Relaxed surfaces of Ta2Ru (I4/mmm)

Miller indices refer to the conventional cell with roughly a = 3.2 Å, c = 9.8 Å. A slab's termination, or an adsorbate's site, needn't be the most stable one. Unless it was free, the lattice is the bulk crystal's, which may come from another functional.

A (103) slab (4 Ru and 8 Ta atoms), relaxed in r2SCAN:
12
Lattice="3.1843 0 0 -1.5921 6.8257 0 0 0 21.7806" pbc="T T F"
Ta 0 4.554 7.449
Ta 0 0.119 7.491
Ru 1.592 2.312 7.689
Ru 1.592 0.072 9.73
Ta 0 2.354 9.717
Ta 1.592 4.734 9.763
Ta 0 0.145 12.017
Ta 1.592 2.525 12.064
Ru 0 4.807 12.051
Ru 0 2.568 14.091
Ta 1.592 0.325 14.332
Ta 1.592 4.76 14.289

A (103) slab with H added as an adsorbate (1 H, 8 Ru and 16 Ta atoms), relaxed in r2SCAN with the first 12 atoms held:
25
Lattice="6.3685 0 0 -1.5921 6.8257 0 0 0 21.7806" pbc="T T F"
Ta 0 0.118 6.244
Ta 3.184 0.118 6.244
Ta 0 4.554 6.202
Ta 3.184 4.554 6.202
Ru 1.592 2.312 6.439
Ru 4.776 2.312 6.439
Ru 1.592 0.074 8.481
Ru 4.776 0.074 8.481
Ta 0 2.354 8.467
Ta 3.184 2.354 8.467
Ta 1.592 4.735 8.514
Ta 4.776 4.735 8.514
Ta 0 0.149 10.766
Ta 3.184 0.149 10.781
Ta 1.593 2.526 10.81
Ta 4.777 2.525 10.813
Ru 0.004 4.807 10.802
Ru 3.181 4.812 10.789
Ru 0.006 2.582 12.838
Ru 3.181 2.607 12.838
Ta 4.777 4.776 13.024
Ta 4.795 0.343 13.106
Ta 1.575 0.356 13.111
Ta 1.591 4.786 13.052
H 1.593 6.385 14.185

A (103) slab with H added as an adsorbate (1 H, 8 Ru and 16 Ta atoms), relaxed in r2SCAN with the first 12 atoms held:
25
Lattice="6.3685 0 0 -1.5921 6.8257 0 0 0 21.7806" pbc="T T F"
Ta 0 0.118 6.244
Ta 3.184 0.118 6.244
Ta 0 4.554 6.202
Ta 3.184 4.554 6.202
Ru 1.592 2.312 6.439
Ru 4.776 2.312 6.439
Ru 1.592 0.074 8.481
Ru 4.776 0.074 8.481
Ta 0 2.354 8.467
Ta 3.184 2.354 8.467
Ta 1.592 4.735 8.514
Ta 4.776 4.735 8.514
Ta 0.001 0.137 10.773
Ta 3.182 0.137 10.776
Ta 1.592 2.523 10.81
Ta 4.777 2.517 10.813
Ru -0.001 4.807 10.8
Ru 3.187 4.801 10.82
Ru -0.003 2.525 12.84
Ru 3.188 2.554 12.844
Ta 1.592 0.341 13.098
Ta 4.776 0.328 13.086
Ta 1.618 4.739 13.054
Ta 4.752 4.757 13.057
H 0.003 5.471 14.094

A (103) slab with H added as an adsorbate (1 H, 8 Ru and 16 Ta atoms), relaxed in r2SCAN with the first 12 atoms held:
25
Lattice="6.3685 0 0 -1.5921 6.8257 0 0 0 21.7806" pbc="T T F"
Ta 0 0.118 6.244
Ta 3.184 0.118 6.244
Ta 0 4.554 6.202
Ta 3.184 4.554 6.202
Ru 1.592 2.312 6.439
Ru 4.776 2.312 6.439
Ru 1.592 0.074 8.481
Ru 4.776 0.074 8.481
Ta 0 2.354 8.467
Ta 3.184 2.354 8.467
Ta 1.592 4.735 8.514
Ta 4.776 4.735 8.514
Ta 3.183 0.147 10.753
Ta 0 0.158 10.774
Ta 1.6 2.534 10.811
Ta 4.768 2.538 10.81
Ru 0.008 4.799 10.816
Ru 3.175 4.823 10.795
Ru 3.189 2.601 12.836
Ru -0.004 2.656 12.862
Ta 4.77 4.785 13.044
Ta 1.614 0.331 13.082
Ta 4.754 0.333 13.083
Ta 1.596 4.769 13.062
H 0.001 1.317 14.056
